Relaxed structures: amorphous Fe83B10Si7

A learned potential made each cell by melting and quenching, and DFT then relaxed it at 0 K.

A cell of the glass, with its volume free (10 B, 83 Fe and 7 Si atoms), relaxed in r2SCAN:
100
Lattice="10.3995 0 0 0 10.3995 0 0 0 10.3995" pbc="T T T"
Fe 6.14 8.619 0.043
Fe 2.438 5.458 0.11
B 6.222 0.227 0.405
B 9.576 2.201 0.382
Fe 3.321 7.892 0.379
Fe 5.009 1.975 0.529
Fe 7.446 2.064 0.504
Fe 10.119 5.894 0.525
Si 2.655 1.001 0.717
Fe 7.723 6.765 0.802
Fe 6.333 4.293 0.893
Fe 4.917 6.259 0.991
Fe 0.247 10.39 1.245
Fe 8.129 9.379 1.311
Fe 3.273 3.506 1.429
Fe 4.321 9.972 1.546
Fe 1.261 7.315 1.608
Fe 0.84 2.376 1.652
Fe 9.005 3.91 1.775
B 9.473 7.494 1.764
Si 1.087 4.65 2.06
Fe 8.858 1.379 2.205
Fe 2.153 9.401 2.3
Fe 6.376 0.39 2.435
Fe 5.904 8.28 2.366
B 3.766 7.978 2.455
Fe 3.051 5.937 2.633
Fe 7.086 5.453 2.834
Si 4.599 1.895 3.021
Fe 6.957 2.769 2.968
Fe 4.894 4.432 2.999
Fe 2.403 1.233 3.051
Fe 9.571 5.883 3.139
Fe 8.007 7.827 3.153
Fe 10.289 8.831 3.155
Fe 0.184 0.872 3.595
Fe 2.604 3.462 3.949
Fe 8.097 10.094 3.879
Fe 10.247 3.425 3.952
Fe 4.948 6.911 3.976
Fe 4.149 9.542 4.025
Fe 2.384 7.811 4.217
Si 1.327 5.733 4.307
B 1.76 10.057 4.283
B 5.814 5.17 4.763
Fe 6.061 0.926 4.874
Fe 7.654 6.39 4.932
Fe 8.644 1.631 4.954
Fe 5.011 3.2 4.973
Fe 7.479 3.912 5.046
B 8.455 8.509 5.072
Fe 3.453 1.094 5.186
Fe 6.301 8.683 5.165
Fe 10.31 7.577 5.294
Fe 3.64 5.328 5.446
Fe 10.132 9.912 5.516
Fe 1.057 1.65 5.639
Fe 9.711 5.393 5.704
Fe 1.34 4.152 6.001
Si 4.068 7.901 6.056
Fe 2.155 9.362 6.097
B 5.001 1.92 6.451
Fe 9.468 3.159 6.454
Fe 5.902 6.406 6.452
Fe 1.829 6.723 6.642
Fe 7.695 10.039 6.596
Fe 3.133 2.846 6.731
Fe 7.045 2.179 6.885
Fe 8.225 7.571 6.886
Fe 4.736 10.266 6.851
Fe 5.238 4.204 7.204
B 10.229 6.874 7.276
Fe 9.621 0.856 7.437
Fe 7.811 4.831 7.417
Fe 5.843 8.439 7.806
Fe 2.307 0.552 7.913
Fe 0.938 2.655 7.874
Fe 0.109 8.914 7.909
Fe 10.341 4.895 8.083
Fe 4.025 6.365 8.106
Fe 2.442 4.654 8.153
Fe 3.054 8.547 8.18
Fe 4.668 1.939 8.437
Fe 6.697 0.615 8.82
Fe 8.934 2.663 8.78
Fe 9.006 6.69 8.919
Fe 6.541 3.315 9.034
Fe 7.986 8.772 8.982
Fe 6.391 6.199 9.092
Fe 1.249 6.988 9.104
B 4.718 7.803 9.369
Fe 4.343 10.117 9.526
Fe 2.704 2.692 9.559
Fe 0.688 1.155 9.654
Si 4.478 4.351 9.663
Fe 8.86 0.39 9.864
Si 1.691 9.331 9.944
Fe 8.353 4.578 9.958
Fe 0.55 3.75 10.127
Fe 9.934 8.41 10.397

A cell of the glass, with its volume free (10 B, 83 Fe and 7 Si atoms), relaxed in r2SCAN:
100
Lattice="10.4223 0 0 0 10.4223 0 0 0 10.4223" pbc="T T T"
Fe 7.98 5.548 0.018
Fe 0.303 6.579 0.09
Si 10.086 0.783 0.154
B 3.606 1.525 0.239
Fe 3.277 6.096 0.365
Fe 3.8 3.648 0.619
Fe 1.639 1.881 0.816
Fe 6.557 3.563 0.761
Si 2.159 8.201 0.766
Fe 9.239 3.11 0.852
Si 6.688 7.685 0.969
Fe 5.435 1.396 1.155
Fe 8.576 9.515 1.153
Fe 3.544 10.167 1.456
Fe 5.434 5.716 1.581
Fe 8.936 7.161 1.567
B 7.069 0.356 1.687
Si 10.017 5.044 1.73
Fe 0.625 9.718 1.707
B 3.524 2.035 2.026
Fe 5.75 9.427 2.431
Fe 1.291 3.399 2.462
Fe 1.253 6.644 2.488
Fe 3.974 7.613 2.466
Fe 9.931 1.396 2.571
Fe 7.509 4.822 2.64
Fe 5.106 3.458 2.701
Fe 3.191 5.032 2.711
Fe 7.409 2.152 2.757
Fe 2.046 0.883 2.974
Si 9.733 8.465 3.284
Fe 7.001 7.537 3.467
Fe 2.001 8.761 3.489
B 3.723 9.781 3.461
Fe 8.053 10.242 3.579
Fe 4.866 1.017 3.708
Fe 9.498 3.734 3.712
Fe 9.456 6.192 3.724
Fe 3.177 2.766 4.151
Fe 5.162 5.892 4.156
B 7.643 3.361 4.422
Fe 1.241 4.721 4.487
Si 0.866 2.195 4.568
Fe 2.806 6.648 4.584
Fe 0.195 10.148 4.595
Fe 4.489 8.442 4.809
Fe 9.011 1.77 4.937
Fe 5.719 3.586 4.925
Fe 7.454 5.554 4.962
Fe 0.597 7.395 5.118
Fe 2.602 0.486 5.176
Fe 6.543 9.435 5.362
Fe 6.742 1.521 5.497
Fe 8.586 7.871 5.52
Fe 3.613 4.577 5.614
Fe 9.624 5.578 6.02
Si 4.653 0.099 6.197
Fe 6.163 7.147 6.167
Fe 2.409 8.645 6.17
Fe 8.582 10.274 6.216
Fe 7.97 3.794 6.391
Fe 10.336 3.379 6.469
Fe 2.17 2.823 6.561
Fe 0.357 0.95 6.676
Fe 1.535 5.541 6.675
Fe 4.448 2.36 6.793
Fe 3.876 6.633 6.857
Fe 5.747 4.715 7.09
Fe 0.116 9.032 7.114
B 6.479 2.664 7.319
Fe 8.512 1.894 7.54
Fe 2.553 0.35 7.581
Fe 7.463 8.668 7.619
Fe 7.816 6.029 7.713
Fe 4.855 8.736 7.738
Fe 6.469 0.543 7.806
Fe 10.066 6.924 8.004
B 1.442 3.987 8.188
Fe 3.514 4.54 8.239
B 0.657 -0.001 8.554
Fe 9.807 4.497 8.603
Fe 2.488 8.419 8.608
Fe 0.552 2.14 8.807
Fe 8.89 10.277 8.762
Fe 2.857 2.392 8.946
Fe 7.475 3.691 8.923
Fe 1.842 6.108 8.884
B 3.989 6.751 8.917
Fe 6.142 7.185 9.026
Fe 4.42 0.246 9.181
Fe 5.266 2.609 9.169
B 9.092 2.51 9.341
Fe 5.403 5.089 9.619
Fe 8.429 7.899 9.655
Fe 0.224 8.804 9.805
Fe 2.111 10.397 10
Fe 6.466 9.732 10.078
Fe 7.646 1.429 10.41
Fe 1.428 4.241 10.375
Fe 4.461 8.302 10.405

A cell of the glass, with its volume free (10 B, 83 Fe and 7 Si atoms), relaxed in r2SCAN:
100
Lattice="10.3862 0 0 0 10.3862 0 0 0 10.3862" pbc="T T T"
Fe 3.838 2.061 0.02
Si 1.387 0.978 0.062
Fe 0.052 4.661 0.075
Fe 6.413 5.808 0.1
B 8.794 9.85 0.397
Fe 7.427 1.035 0.459
Fe 8.116 3.883 0.537
Fe 7.252 8.42 0.722
Fe 8.684 6.291 0.771
Fe 4.877 8.056 0.825
Fe 3.473 10.101 0.864
Fe 2.351 7.418 0.965
Fe 5.763 3.284 1.106
Fe 2.594 4.436 1.212
Fe 10.098 8.419 1.391
Fe 10.026 0.602 1.634
Fe 0.338 2.915 1.58
B 4.647 1.356 1.79
Fe 4.631 5.694 1.841
Fe 0.578 6.043 1.858
Fe 2.426 1.851 2.024
Fe 1.624 9.833 2.231
Fe 8.416 2.364 2.27
Fe 5.619 9.854 2.33
Fe 7.044 4.978 2.465
Fe 7.994 10.041 2.472
Fe 9.379 4.673 2.828
Fe 4.055 3.274 2.872
Fe 6.226 7.302 2.856
Fe 3.681 8.2 2.897
Fe 8.807 7.301 2.99
Fe 6.227 1.949 3.151
Fe 2.633 5.836 3.188
Si 1.324 7.823 3.276
Fe 3.816 0.604 3.593
Fe 1.386 3.889 3.592
B 9.961 2.838 3.773
Fe 0.99 1.251 3.902
B 4.527 6.408 3.885
Fe 9.944 9.359 4.001
B 2.735 2.389 4.312
Si 7.896 3.485 4.302
Fe 8.714 1.154 4.41
Fe 5.727 4.247 4.361
Fe 0.063 6.274 4.386
Fe 7.481 8.771 4.443
Fe 7.899 6.04 4.716
Fe 2.281 9.544 4.673
Fe 6.21 0.311 4.83
Fe 5.001 8.513 4.849
Fe 3.469 4.445 5.088
Fe 2.998 7.085 5.262
Fe 4.539 2.161 5.396
B 9.07 7.827 5.427
Fe 9.738 4.255 5.5
B 4.24 10.319 5.51
Fe 5.537 6.174 5.633
Fe 1.153 2.795 5.801
Fe 0.753 8.119 5.757
Si 1.501 5.328 6.034
Fe 0.092 0.364 6.065
Fe 6.862 2.257 6.115
Fe 2.633 0.958 6.233
Fe 8.157 10.236 6.487
Fe 7.528 4.665 6.581
Fe 7.241 7.783 6.647
Si 5.148 4.033 6.808
Fe 9.595 6.275 6.829
B 5.09 7.677 6.86
Fe 3.451 8.869 6.854
Fe 9.146 2.387 7.122
Fe 5.638 9.995 7.12
Fe 3.624 5.963 7.4
Fe 2.862 3.373 7.53
Si 1.399 9.594 7.621
Fe 1.536 7.136 7.713
Fe 9.613 8.53 7.664
Fe 0.989 1.655 8.032
Fe 4.883 1.902 7.951
Fe 0.515 4.273 7.967
Fe 5.992 5.898 8.06
Fe 7.271 1.298 8.416
Fe 6.788 3.566 8.649
Fe 3.128 0.466 8.711
Fe 9.573 0.253 8.818
Fe 8.72 4.876 8.77
Fe 7.529 9.409 8.842
Fe 7.941 7.071 8.863
Fe 5.52 8.083 8.857
Fe 3.111 8.393 9.218
Fe 4.467 4.098 9.336
Fe 2.1 5.523 9.43
Fe 0.035 6.835 9.505
Fe 9.612 2.471 9.679
B 5.828 2.101 9.761
Fe 1.849 3.1 9.757
B 9.172 8.468 9.821
Fe 5.421 10.368 9.835
Si 4.183 6.338 9.858
Fe 0.902 9.166 9.896

A cell of the glass, with its volume free (10 B, 83 Fe and 7 Si atoms), relaxed in r2SCAN:
100
Lattice="10.4262 0 0 0 10.4262 0 0 0 10.4262" pbc="T T T"
B 2.109 2.493 0.055
Fe 4.398 2.581 0.06
Fe 8.504 3.252 0.107
Fe 8.044 8.954 0.127
Fe 6.241 4.423 0.344
Fe 2.991 4.495 0.258
Fe 0.444 1.101 0.491
Fe 0.612 3.838 0.475
Fe 0.943 6.428 0.59
Fe 4.184 9.094 0.586
B 9.287 7.135 0.733
Fe 6.017 7.367 0.788
Fe 6.406 1.986 1.182
Fe 10.406 8.924 1.357
Fe 4.169 6.032 1.582
Fe 9.081 5.255 1.652
Fe 2.549 7.83 1.736
Fe 2.225 10.217 1.736
B 8.242 1.881 1.793
Fe 6.275 9.744 1.902
Fe 4.412 0.98 2.125
Fe 2.332 2.469 2.099
Fe 8.562 10.391 2.248
Fe 9.962 2.655 2.275
Fe 7.985 7.638 2.425
Fe 4.924 3.477 2.494
B 3.116 4.537 2.543
Fe 6.483 5.569 2.453
Fe 7.717 3.583 2.679
Fe 1.052 4.591 2.683
B 3.821 9.398 2.729
Fe 0.446 0.574 2.97
Fe 10.408 6.884 2.963
Fe 5.117 7.802 2.967
B 9.544 4.183 3.543
Fe 6.749 1.437 3.55
Si 1.582 8.818 3.613
B 8.479 5.619 3.691
Fe 2.349 6.442 3.66
Fe 9.629 9.017 3.866
Fe 2.758 0.615 4.06
Fe 4.449 5.37 4.082
Fe 5.022 10.076 4.268
Fe 2.693 3.59 4.374
Fe 7.193 9.134 4.442
Fe 0.534 2.583 4.54
Si 6.29 3.954 4.482
Fe 6.614 6.548 4.535
Fe 9.006 0.777 4.651
Fe 4.742 2.012 4.965
Fe 0.021 5.256 5.048
Fe 8.789 7.23 5.038
Fe 8.545 3.009 5.191
Fe 4.646 7.581 5.212
Fe 0.726 10.305 5.248
Fe 0.661 7.654 5.593
Fe 2.789 8.952 5.846
Si 6.905 0.787 5.891
Fe 2.751 5.886 5.95
B 3.982 0.223 6.027
Fe 7.906 5.164 5.955
Fe 2.479 1.496 6.359
Si 3.835 3.529 6.528
Fe 5.414 5.39 6.542
Fe 8.834 9.409 6.537
Fe 1.432 3.811 6.608
Fe 5.463 9.404 6.607
Fe 6.419 3.061 6.675
Fe 0.073 1.532 6.818
B 0.795 5.837 6.851
Fe 6.913 7.391 6.986
Fe 9.636 4.147 7.288
Fe 9.341 6.672 7.437
Si 0.825 9.358 7.363
Fe 4.226 7.399 7.491
Fe 8.336 1.885 7.638
Fe 4.815 1.347 7.739
Fe 1.774 7.368 7.94
Fe 3.292 5.24 8.142
Fe 3.468 9.637 8.209
Fe 7.137 10.308 8.207
Fe 7.425 4.644 8.375
B 8.219 8.517 8.424
Fe 2.585 2.919 8.547
Si 1.503 0.843 8.643
Fe 5.01 3.809 8.573
Fe 1.098 5.223 8.815
Fe 9.685 10.284 8.871
Fe 10.379 2.663 9.017
Fe 5.813 8.492 9.032
Fe 5.407 6.056 9.138
Si 6.616 2.34 9.217
Fe 10.083 7.879 9.366
Fe 7.69 6.818 9.569
Fe 9.444 5.351 9.737
Fe 3.273 7.104 9.843
Fe 1.665 9.156 9.899
Fe 5.604 0.29 10.065
Fe 3.11 0.733 10.249
Fe 8.218 0.896 10.32
